Rb3K2I5 (Immm)

This crystal was built from Rb3Li2I5 (Imm2; itself a constructed crystal) by replacing Li by K.

We optimised the atoms and lattice with plane-wave r2SCAN in our DFT code, keeping the symmetry. We then ran the hybrid HSE06 (VASP) on the result. For comparison we relaxed it with PBEsol (our DFT code).

Computing times, on virtual CPUs of a shared Intel Xeon server
Method | k-points | One run
r2SCAN (our DFT code) | 5×5×5 | 3.9 min on 1 CPU
PBEsol (our DFT code) | 5×5×5 | 2.5 min on 1 CPU
MGGAC (VASP) | 5×5×5 | not given
r2SCAN+D3(BJ)-ATM (our DFT code) | 5×5×5 | 2.2 min on 1 CPU
HSEsol (VASP) | 3×3×3 | not given
HSE06 (VASP) | 3×3×3 | not given
One run is the wall time to compute the 10-atom cell from scratch, at fixed geometry with those k-points, plus any analysis of its bands, orbitals and charges, which differs between methods.

A machine-learned potential finds that this structure, once disturbed, distorts and gains at least 63 meV per atom. Spin-orbit coupling is left out of the properties listed below, though the crystal holds I. The formation energy's elemental references include the I2 molecule.

The crystal is orthorhombic (Immm). Its primitive cell in POSCAR format:
Rb3K2I5
1.0
-4.6074 0 0
0 0 -6.7341
2.3037 -15.05 -3.367
K Rb I
2 3 5
Direct
0.7104 0.7831 0.4208
0.2896 0.204 0.5792
0 0.9936 0
0.8997 0.5939 0.7994
0.1003 0.3932 0.2006
0.5 0.4936 0
0.7028 0.2908 0.4055
0.2972 0.6963 0.5945
0.5977 0.8958 0.1955
0.4023 0.0913 0.8045

Property | r2SCAN | HSE06 | PBEsol
Band gap (eV) | 3.80 | 4.17 | 3.16
Formation energy (eV/atom) | −1.776 | n/a | −1.583
Volume per atom (Å³) | 46.69 | n/a | 44.55
Harmonic-mean electron mass (m_e) | 0.351 | n/a | 0.317
Harmonic-mean hole mass (m_e) | 1.26 | n/a | 1.12

In r2SCAN the gap is direct; the valence edge is mainly I p; the conduction edge is mainly Rb s and I s. Local-orbital LDA in the program SIESTA disagrees on the volume per atom, giving 39.78 Å³.

At 0 K, r2SCAN finds a vibration that is very soft or unstable.